Relaxed point defects in NiSb2O4 (P42/mbc)

Each is one defect in a periodic cell, named by the atoms that it adds and removes. Nearby atoms may have rearranged, and its site needn't be the most stable one. Unless it was free, the lattice is the bulk crystal's, which may come from another functional.

One Ni vacancy (Ni11O48Sb24, net moment 2 μB), relaxed in r2SCAN+U:
83
Lattice="0 8.435 5.9491 8.435 0 5.9491 16.87 16.87 5.9491" pbc="T T T"
O 1.496 2.656 1.506
Sb 5.571 5.658 2.931
Sb 2.779 2.748 2.957
O 1.277 4.936 3.232
O 5.657 1.473 4.43
O 6.799 5.607 4.499
O 2.711 6.983 4.483
O 9.945 11.153 4.469
O 7.755 2.769 5.736
O 9.155 5.688 5.695
Sb 5.85 2.833 5.912
Sb 2.831 5.582 5.884
Sb 7.05 6.987 5.935
Sb 9.908 9.794 5.941
O 7.584 11.498 5.932
Sb 11.053 5.58 5.952
O 5.037 7.366 6.011
O 3.395 9.477 6.038
O 11.842 9.559 5.953
Sb 5.657 11.259 5.987
Sb 11.185 14.052 5.973
Sb 15.426 15.536 5.989
O 6.95 5.755 7.44
Ni 4.217 8.406 7.425
Ni 12.653 8.414 7.45
O 5.742 9.885 7.432
O 14.197 9.927 7.405
O 9.909 11.117 7.437
Ni 8.437 12.635 7.428
O 15.399 14.135 7.419
O 11.137 15.416 7.432
Ni 12.681 16.89 7.449
O 11.117 6.895 7.477
O 20.027 17.647 8.84
O 5.239 7.574 8.85
O 11.536 9.291 8.933
Sb 7.057 9.873 8.95
Sb 11.308 11.221 8.876
O 7.3 11.796 8.903
O 15.752 11.803 8.901
O 9.602 13.467 8.886
O 18.003 13.476 8.918
Sb 14.049 14.097 8.911
Sb 18.263 15.401 8.906
O 13.844 16.025 8.898
O 11.56 17.716 8.941
Sb 15.562 18.425 8.935
Sb 9.773 6.869 8.964
O 13.781 7.595 8.956
Sb 15.469 9.879 8.951
Sb 9.856 15.389 8.993
O 15.615 20.354 9.193
Ni 12.639 8.449 10.421
O 14.083 9.99 10.385
Ni 8.45 12.647 10.416
Ni 16.868 12.636 10.412
O 15.37 14.119 10.414
O 11.315 15.3 10.36
O 19.575 15.376 10.417
Ni 12.711 16.832 10.417
Ni 21.08 16.857 10.404
O 14.235 18.267 10.449
O 18.288 19.418 10.376
Ni 16.891 21.073 10.428
O 10.097 11.256 10.458
Sb 14.098 19.674 11.845
O 16.044 20.055 11.849
O 17.753 22.081 11.843
Sb 9.822 9.874 11.887
O 17.699 13.785 11.886
Sb 15.441 15.471 11.895
O 13.516 15.707 11.94
O 21.937 15.752 11.891
O 20.253 17.982 11.893
Sb 18.334 18.186 11.951
O 15.42 14.167 13.415
O 22.621 18.438 13.428
O 18.384 19.58 13.391
Ni 16.889 21.073 13.398
O 19.579 23.738 13.357
Sb 19.722 19.637 14.882
Sb 22.556 22.492 14.855
O 23.911 22.729 16.327
